Relaxed structures: NiAl12

One point defect at a time was put into NiAl12: Ni vacancy; Al-on-Ni antisite. The perfect cell has 52 atoms. Its lattice was held, and the atoms relaxed.

NiAl12 (Im-3), relaxed in PBEsol (our DFT code):
{"group": "Im-3", "cell": {"a": 7.457}, "sites": [["Al", "24g", 0, 0.1864, 0.3074], ["Ni", "2a", 0, 0, 0]]}

NiAl12 (Im-3), relaxed in BEEF-vdW (VASP):
{"group": "Im-3", "cell": {"a": 7.493}, "sites": [["Al", "24g", 0, 0.1869, 0.3082], ["Ni", "2a", 0, 0, 0]]}

A neutral Ni vacancy in NiAl12 (Im-3), 52-atom cell, relaxed in r2SCAN (our DFT code):
{"group": "Fm-3", "cell": {"a": 14.89}, "sites": [["Al", "48h", 0, 0.1524, 0.0932], ["Al", "48h", 0, 0.1542, 0.4066], ["Al", "96i", 0.0973, 0.1567, 0.2502], ["Ni", "4b", 0, 0, 0.5], ["Ni", "8c", 0.25, 0.25, 0.25]]}

A neutral Ni vacancy in NiAl12 (Im-3), 52-atom cell, relaxed in PBEsol (our DFT code):
{"group": "Fm-3", "cell": {"a": 14.914}, "sites": [["Al", "48h", 0, 0.1527, 0.0926], ["Al", "48h", 0, 0.1547, 0.4071], ["Al", "96i", 0.0968, 0.1572, 0.2502], ["Ni", "4b", 0, 0, 0.5], ["Ni", "8c", 0.25, 0.25, 0.25]]}

A neutral Ni vacancy in NiAl12 (Im-3), 52-atom cell, relaxed in BEEF-vdW (VASP):
{"group": "Fm-3", "cell": {"a": 14.985}, "sites": [["Al", "48h", 0, 0.1526, 0.0925], ["Al", "48h", 0, 0.1552, 0.4069], ["Al", "96i", 0.0964, 0.1569, 0.2501], ["Ni", "4b", 0, 0, 0.5], ["Ni", "8c", 0.25, 0.25, 0.25]]}

A neutral Al-on-Ni antisite in NiAl12 (Im-3), 52-atom cell, relaxed in r2SCAN (our DFT code):
{"group": "Fm-3", "cell": {"a": 14.89}, "sites": [["Al", "4a", 0, 0, 0], ["Al", "48h", 0, 0.1534, 0.4072], ["Al", "48h", 0, 0.1566, 0.0955], ["Al", "96i", 0.0974, 0.157, 0.2508], ["Ni", "4b", 0, 0, 0.5], ["Ni", "8c", 0.25, 0.25, 0.25]]}

A neutral Al-on-Ni antisite in NiAl12 (Im-3), 52-atom cell, relaxed in PBEsol (our DFT code):
{"group": "Fm-3", "cell": {"a": 14.914}, "sites": [["Al", "4a", 0, 0, 0], ["Al", "48h", 0, 0.1537, 0.4075], ["Al", "48h", 0, 0.1573, 0.095], ["Al", "96i", 0.097, 0.1574, 0.2508], ["Ni", "4b", 0, 0, 0.5], ["Ni", "8c", 0.25, 0.25, 0.25]]}

A neutral Al-on-Ni antisite in NiAl12 (Im-3), 52-atom cell, relaxed in BEEF-vdW (VASP):
{"group": "Fm-3", "cell": {"a": 14.985}, "sites": [["Al", "4a", 0, 0, 0], ["Al", "48h", 0, 0.1541, 0.4073], ["Al", "48h", 0, 0.1571, 0.095], ["Al", "96i", 0.0965, 0.1571, 0.2508], ["Ni", "4b", 0, 0, 0.5], ["Ni", "8c", 0.25, 0.25, 0.25]]}
